Relaxed surfaces of Pt2SbPb (Pmmn)

Miller indices refer to the conventional cell with roughly a = 4.2 Å, b = 5.5 Å, c = 7.3 Å. A slab's termination, or an adsorbate's site, needn't be the most stable one. Unless it was free, the lattice is the bulk crystal's, which may come from another functional.

A (001) slab (4 Pb, 8 Pt and 4 Sb atoms), relaxed in PBEsol:
16
Lattice="4.2397 0 0 0 5.4741 0 0 0 27.8807" pbc="T T F"
Pb 3.18 1.369 7.313
Pt 1.06 2.739 8.689
Pt 1.06 5.472 8.689
Sb 3.18 4.106 9.577
Sb 1.06 1.369 10.968
Pt 3.18 2.746 11.975
Pt 3.18 5.465 11.975
Pb 1.06 4.106 13.375
Pb 3.18 1.369 14.506
Pt 1.06 0.009 15.906
Pt 1.06 2.728 15.906
Sb 3.18 4.106 16.912
Sb 1.06 1.369 18.303
Pt 3.18 0.002 19.191
Pt 3.18 2.735 19.191
Pb 1.06 4.106 20.567

A (101) slab (6 Pb, 12 Pt and 6 Sb atoms), relaxed in PBEsol:
24
Lattice="5.4741 0 0 0 8.4586 0 0 0 24.2368" pbc="T T F"
Sb 4.106 4.194 7.392
Pb 4.106 8.437 7.357
Pt 0.006 6.196 8.531
Pt 2.731 6.196 8.531
Pt 0.001 2.211 8.622
Pt 2.736 2.211 8.622
Pb 1.369 8.415 9.597
Sb 1.369 4.228 9.68
Sb 4.106 2.035 10.918
Pb 4.106 6.355 10.959
Pt 2.744 4.09 12.044
Pt 5.467 4.09 12.044
Pt 0.007 0.076 12.193
Pt 2.73 0.076 12.193
Sb 1.369 2.132 13.319
Pb 1.369 6.27 13.278
Pb 4.106 4.211 14.64
Sb 4.106 8.397 14.557
Pt 2.738 1.956 15.615
Pt 5.473 1.956 15.615
Pt 2.743 6.429 15.706
Pt 5.468 6.429 15.706
Sb 1.369 8.431 16.845
Pb 1.369 4.189 16.88

A (102) slab (8 Pb, 16 Pt and 8 Sb atoms), relaxed in PBEsol:
32
Lattice="5.4741 0 0 0 11.2015 0 0 0 25.0905" pbc="T T F"
Sb 4.106 1.901 7.321
Pb 1.369 8.451 8.082
Pt 0.008 10.951 8.09
Pt 2.729 10.951 8.09
Pb 4.106 5.898 8.56
Pt 0.006 3.402 9.055
Pt 2.731 3.402 9.055
Sb 1.369 1.229 9.722
Sb 4.106 9.866 10.044
Pt 0 7.604 10.522
Pt 2.737 7.604 10.522
Pb 1.369 5.166 10.79
Pb 4.106 2.758 11.43
Pt 2.747 0.24 11.828
Pt 5.464 0.24 11.828
Sb 1.369 9.148 12.348
Sb 4.106 6.774 12.742
Pt 0.01 4.48 13.263
Pt 2.727 4.48 13.263
Pb 1.369 1.962 13.66
Pb 4.106 10.755 14.301
Pt 0 8.317 14.569
Pt 2.737 8.317 14.569
Sb 1.369 6.055 15.047
Sb 4.106 3.491 15.369
Pt 2.743 1.318 16.036
Pt 5.468 1.318 16.036
Pb 1.369 10.023 16.53
Pt 2.745 4.97 17.001
Pt 5.466 4.97 17.001
Pb 4.106 7.47 17.009
Sb 1.369 2.819 17.77

A (103) slab (10 Pb, 20 Pt and 10 Sb atoms), relaxed in PBEsol:
40
Lattice="5.4741 0 0 0 14.6748 0 0 0 25.0515" pbc="T T F"
Sb 4.106 0.548 7.275
Pb 1.369 10.477 7.368
Pt 0.007 12.969 7.676
Pt 2.73 12.969 7.676
Pb 1.369 6.735 9.228
Pt 0.006 1.681 9.267
Pt 2.731 1.681 9.267
Pb 4.106 4.238 9.265
Sb 4.106 11.51 9.376
Pt 0.003 9.23 9.592
Pt 2.734 9.23 9.592
Sb 1.369 14.094 9.563
Pb 1.369 3.074 11.308
Sb 4.106 7.865 11.446
Pt 2.753 12.707 11.437
Pt 5.458 12.707 11.437
Pb 4.106 0.584 11.481
Pt 0.004 5.538 11.509
Pt 2.733 5.538 11.509
Sb 1.369 10.372 11.589
Sb 4.106 4.231 13.462
Pt 2.741 9.065 13.543
Pt 5.47 9.065 13.543
Pt 0.016 1.896 13.614
Pt 2.721 1.896 13.614
Sb 1.369 6.738 13.606
Pb 1.369 14.019 13.571
Pb 4.106 11.529 13.744
Sb 4.106 0.509 15.488
Pt 2.74 5.372 15.459
Pt 5.471 5.372 15.459
Sb 1.369 3.093 15.676
Pb 4.106 7.868 15.824
Pb 1.369 10.365 15.786
Pt 2.743 12.922 15.785
Pt 5.468 12.922 15.785
Pt 2.744 1.634 17.376
Pt 5.467 1.634 17.376
Pb 4.106 4.126 17.684
Sb 1.369 14.055 17.776
